Relaxed surfaces of BaK4Cu6O12 (Cmmm)

Miller indices refer to the conventional cell with roughly a = 5.4 Å, b = 34.0 Å, c = 4.1 Å. A slab's termination, or an adsorbate's site, needn't be the most stable one. Unless it was free, the lattice is the bulk crystal's, which may come from another functional.

A (041) slab (3 Ba, 18 Cu, 12 K and 36 O atoms), relaxed in r2SCAN+U with the first 23 atoms held:
69
Lattice="5.3916 0 0 2.6958 19.2278 0 0 0 26.1044" pbc="T T F"
K 5.392 18.832 11.574
O 3.997 14.649 11.863
O 6.786 14.649 11.863
K 2.696 5.859 12.246
Cu 5.392 15.723 12.362
Cu 2.696 15.799 12.398
O 1.325 1.675 12.536
O 4.066 1.675 12.536
O 4.079 16.872 12.897
O 6.705 16.872 12.897
Cu 2.696 2.762 13.041
Cu 5.392 2.811 13.063
Ba 2.696 12.4 13.052
O 1.313 7.928 13.208
O 4.079 7.928 13.208
O 1.371 3.898 13.569
O 4.021 3.898 13.569
Cu 2.696 9.001 13.706
Cu 5.392 9.078 13.742
K 2.696 18.942 13.858
O 3.997 10.152 14.241
O 6.786 10.152 14.241
K 5.392 5.968 14.531
K 2.696 1.44 7.828
K 2.696 7.742 8.449
O 4.028 16.238 8.718
O 6.755 16.238 8.718
O 1.336 3.422 8.843
O 4.055 3.422 8.843
Cu 5.392 17.426 8.86
Cu 2.696 17.472 8.88
O 4.069 18.668 9.072
O 6.715 18.668 9.072
Cu 2.696 4.552 9.263
Cu 5.392 4.59 9.251
O 4.069 9.639 9.544
O 6.715 9.639 9.544
Ba 2.696 14.172 9.572
O 1.367 5.728 9.688
O 4.024 5.728 9.688
Cu 2.696 10.72 10.033
Cu 5.392 10.787 10.037
K 5.392 1.497 10.134
O 4.006 11.879 10.541
O 6.777 11.879 10.541
K 5.392 7.698 10.812
K 5.392 17.103 15.292
O 4.006 12.922 15.564
O 6.777 12.922 15.564
K 2.696 4.076 15.97
Cu 5.392 14.014 16.067
Cu 2.696 14.08 16.071
O 4.024 19.072 16.417
O 6.759 19.072 16.417
Ba 2.696 10.629 16.532
O 4.069 15.161 16.56
O 6.715 15.161 16.56
Cu 5.392 1.021 16.841
Cu 2.696 0.983 16.853
O 1.323 6.133 17.032
O 4.069 6.133 17.032
Cu 2.696 7.329 17.224
Cu 5.392 7.375 17.245
O 1.359 2.15 17.262
O 4.032 2.15 17.262
O 1.364 8.562 17.386
O 4.028 8.562 17.386
K 2.696 17.059 17.656
K 5.392 4.133 18.276

A (261) slab (5 Ba, 30 Cu, 20 K and 60 O atoms), relaxed in r2SCAN+U with the first 49 atoms held:
115
Lattice="9.7318 0 0 -4.4806 18.6922 0 0 0 27.5141" pbc="T T F"
Cu 2.794 16.057 11.628
Cu -0.578 10.011 11.699
Cu 4.288 10.09 11.73
Ba 1.108 13.034 11.663
K 2.602 7.365 11.88
O 3.361 4.824 12.122
O 8.202 4.838 12.087
O 3.515 14.483 12.181
O 0.188 8.493 12.347
O 5.015 8.514 12.293
O -1.299 14.455 12.254
K 5.781 5.97 12.545
Cu -0.771 3.308 12.72
Cu 4.095 3.258 12.701
K 7.275 0.597 12.876
O 3.56 16.745 13.128
O -1.344 16.766 13.073
O 0.143 10.804 13.167
O 5.06 10.776 13.239
O -0.037 1.743 13.298
O 4.855 1.729 13.333
K -3.758 17.894 13.54
Cu -0.578 15.248 13.721
Cu 4.288 15.169 13.691
Cu 5.781 9.202 13.793
Cu 0.915 9.281 13.823
Ba -2.264 12.225 13.757
K -0.771 6.557 13.974
O -0.011 4.016 14.216
O 4.829 4.029 14.181
O 5.06 13.646 14.347
O 0.143 13.674 14.275
O 1.643 7.705 14.386
O 6.548 7.684 14.441
K 2.409 5.162 14.638
Cu 0.723 2.45 14.794
Cu 5.589 2.5 14.814
K -0.578 18.48 14.969
O 0.188 15.937 15.221
O 5.015 15.958 15.167
O 1.688 9.968 15.333
O 6.502 9.996 15.26
O 1.482 0.921 15.427
O 6.323 0.934 15.392
K 2.602 17.086 15.634
Cu 0.915 14.361 15.784
Cu 5.781 14.44 15.815
Cu 2.409 8.394 15.886
Ba 4.095 11.417 15.851
O 5.294 6.624 7.977
K 2.898 7.468 8.201
Cu 6.051 5.249 8.623
O 4.715 15.921 8.63
O 1.329 9.519 8.826
O 6.736 3.617 9.017
K 7.287 1.201 9.126
O 1.34 11.874 9.342
Cu 0.031 10.614 9.527
Cu 3.436 16.848 9.52
O 4.71 18.177 9.461
K 6.198 8.449 9.645
Cu -3.838 16.784 9.72
O 1.999 5.537 9.814
Cu 2.509 10.552 9.76
Ba 4.689 13.698 9.964
O 2.468 15.328 9.993
O 6.899 5.812 10.097
O -1.077 9.274 10.097
K -0.302 6.791 10.2
O 3.667 9.238 10.235
O -2.943 15.254 10.18
Cu 2.731 4.203 10.583
Cu 7.509 4.158 10.574
K 0.86 1.353 10.714
O -0.97 11.566 10.84
O 2.327 17.651 10.781
O -2.718 17.567 10.945
O 3.494 11.566 10.968
O 3.319 2.574 11.174
O 8.218 2.581 11.196
K -0.263 18.637 11.273
Cu -2.074 15.982 11.592
Cu 7.277 8.469 15.922
K 5.466 5.814 16.241
O 1.466 3.177 16.318
O 6.365 3.184 16.34
O 1.71 12.885 16.546
O 7.921 6.883 16.569
O 2.876 6.799 16.733
O 6.174 12.885 16.674
K -0.907 4.405 16.8
Cu 2.174 1.601 16.94
Cu 6.952 1.556 16.931
O -1.585 9.196 17.334
O 1.536 15.212 17.279
K -4.227 17.66 17.314
O -3.452 15.176 17.418
O -1.696 18.638 17.417
O 2.736 9.123 17.521
Ba 0.515 10.752 17.55
O 7.684 0.222 17.7
Cu -0.69 7.666 17.795
Cu 2.694 13.898 17.754
K -0.994 16.002 17.869
Cu 1.768 7.603 17.994
Cu 5.172 13.837 17.987
O 0.493 6.273 18.053
O 3.864 12.577 18.172
K 2.397 4.558 18.388
O 2.948 2.141 18.497
O 3.875 14.932 18.688
Cu 3.633 0.509 18.891
O 0.488 8.529 18.884
K 2.305 16.982 19.313
O -0.09 17.826 19.537

A (010) slab (1 Ba, 6 Cu, 4 K and 12 O atoms), relaxed in r2SCAN+U with the first 9 atoms held:
23
Lattice="4.0509 0 0 0 5.3916 0 0 0 32.1757" pbc="T T F"
K 2.025 2.696 12.794
K 0 0 13.856
O 2.025 1.313 15.076
O 2.025 4.079 15.076
Cu 2.025 0 16.343
Cu 2.025 2.696 16.259
O 2.025 1.395 17.528
O 2.025 3.997 17.528
Ba 0 2.696 19.066
K 2.025 0 8.074
O 0 1.319 9.12
O 0 4.072 9.12
Cu 0 2.696 10.311
Cu 0 0 10.383
O 0 1.377 11.572
O 0 4.015 11.572
O 2.025 1.402 20.605
O 2.025 3.99 20.605
Cu 2.025 0 21.778
Cu 2.025 2.696 21.883
O 2.025 1.306 23.057
O 2.025 4.086 23.057
K 0 0 24.106

A (021) slab (3 Ba, 18 Cu, 12 K and 36 O atoms), relaxed in r2SCAN+U with the first 28 atoms held:
69
Lattice="5.3916 0 0 2.6958 17.9019 0 0 0 28.0834" pbc="T T F"
O 1.301 0.123 11.846
O 4.09 0.123 11.846
Cu 2.696 1.277 12.114
Cu 5.392 1.359 12.133
K 5.392 10.994 12.292
O 1.383 2.512 12.401
O 4.009 2.512 12.401
K 5.392 4.734 12.917
Ba 2.696 16.069 13.471
K 2.696 9.501 14.024
O 4.079 11.724 14.541
O 6.705 11.724 14.541
K 2.696 3.242 14.65
Cu 2.696 12.876 14.808
Cu 5.392 12.958 14.828
O 3.997 14.112 15.096
O 6.786 14.112 15.096
O 1.325 5.466 15.166
O 4.066 5.466 15.166
Cu 2.696 6.633 15.438
Cu 5.392 6.685 15.45
O 1.371 7.853 15.721
O 4.021 7.853 15.721
O 3.997 17.109 15.792
O 6.786 17.109 15.792
Cu 2.696 0.36 16.06
Cu 5.392 0.443 16.079
K 5.392 10.077 16.238
O 1.339 0.857 8.428
O 4.053 0.857 8.428
Cu 2.696 2.062 8.427
Cu 5.392 2.098 8.442
O 1.366 3.303 8.514
O 4.025 3.303 8.514
K 5.392 5.407 8.692
Ba 2.696 17.007 9.702
K 2.696 10.583 9.919
O 4.07 12.601 10.647
O 6.713 12.601 10.647
K 2.696 4.153 10.651
Cu 2.696 13.752 10.937
Cu 5.392 13.82 10.921
O 1.321 6.427 10.964
O 4.07 6.427 10.964
O 4.008 14.98 11.219
O 6.776 14.98 11.219
Cu 2.696 7.592 11.262
Cu 5.392 7.642 11.266
O 1.374 8.815 11.541
O 4.018 8.815 11.541
O 1.385 1.579 16.415
O 4.006 1.579 16.415
K 5.392 3.867 16.953
Ba 2.696 15.026 17.237
K 2.696 8.53 18.062
O 4.029 13.22 18.497
O 6.754 13.22 18.497
O 4.07 10.771 18.648
O 6.713 10.771 18.648
Cu 2.696 11.977 18.596
Cu 5.392 12.027 18.604
K 2.696 2.465 18.773
O 1.339 4.559 19.133
O 4.052 4.559 19.133
Cu 2.696 5.736 19.452
Cu 5.392 5.753 19.454
O 1.354 6.942 19.714
O 4.037 6.942 19.714
K 5.392 9.034 20.346
